Crystal record: TiVBr6 (P-31m)

TiVBr6 was built from HfVBr6 (P-31m; itself a constructed crystal) by replacing Hf by Ti.

Our DFT code relaxed the cell in r2SCAN+D3(BJ), with our DFT code's soft PAW datasets, plane waves to 500 eV, Gaussian smearing of 0.02 eV. That geometry also served for PBEsol+SOC (VASP). A copy was also relaxed with the hybrid HSE06+D3(BJ) (our DFT code) and rVV10 (our DFT code).

Computing times, on virtual CPUs of a shared AMD EPYC server
Method | k-points | One run
r2SCAN+D3(BJ) (our DFT code) | 4×4×2 | 51 s on 2 CPUs
rVV10 (our DFT code) | 4×4×2 | 29 s on 2 CPUs
PBEsol+SOC (VASP) | 4×4×2 | not given
revTPSS (VASP) | 4×4×2 | not given
HISS (our DFT code) | 3×3×1 | 89 s on 2 CPUs
HSE06+D3(BJ) (our DFT code) | 3×3×2 | 2 min on 2 CPUs
One run is the wall time to compute the 16-atom cell from scratch, at fixed geometry with those k-points, plus any analysis of its bands, orbitals and charges, which differs between methods. Semilocal runs correct the energies, forces and stresses of HSE06+D3(BJ) (our DFT code) for a coarse k-mesh, and a single run's time leaves them out.

The formation energy's elemental references include the Br2 molecule. HSE06+D3(BJ) (our DFT code): In tests on layered crystals, this functional made a layer's own lattice about 1% too small, and put the layers about 3% too close. The HSE06+D3(BJ) k-mesh is coarse, which can put its gap about 0.05 eV off. Bulk TiVBr6 was computed with one antiparallel order, which can lower its symmetry. At its relaxed geometry under rVV10, the parallel order ends about 45 meV per magnetic atom higher, and no other order was tried.

Property | r2SCAN+D3(BJ) | HSE06+D3(BJ) | rVV10 | PBEsol+SOC
Band gap (eV) | 0.58 | 1.37 | 0.18 | 0.13
Formation energy (eV/atom) | −1.526 | −1.538 | −1.367 | n/a
Volume per atom (Å³) | 28.32 | 27.01 | 28.18 | n/a
Bulk modulus (GPa) | n/a | 17 | 18 | n/a
Harmonic-mean electron mass (m_e) | n/a | 1.255 | n/a | n/a
Shear modulus (GPa) | n/a | 10 | 9 | n/a

In r2SCAN+D3(BJ) the gap is nearly direct; the valence edge is mainly V d; the conduction edge is mainly Ti d. The hybrid HISS in our DFT code disagrees on the band gap, giving 1.84 eV. PBEsol+DMFT in the program w2dynamics has no result, as it moved more charge than its fixed density allows.

At 0 K, r2SCAN+D3(BJ) finds it unstable, with imaginary vibration at the zone centre (down to 249i cm⁻¹).

Trigonal, P-31m (No. 162), with a = 6.528 Å, c = 6.140 Å
V 1b (0, 0, 1/2)
Br 6k (0, 0.3112, 0.244)
Ti 1a (0, 0, 0)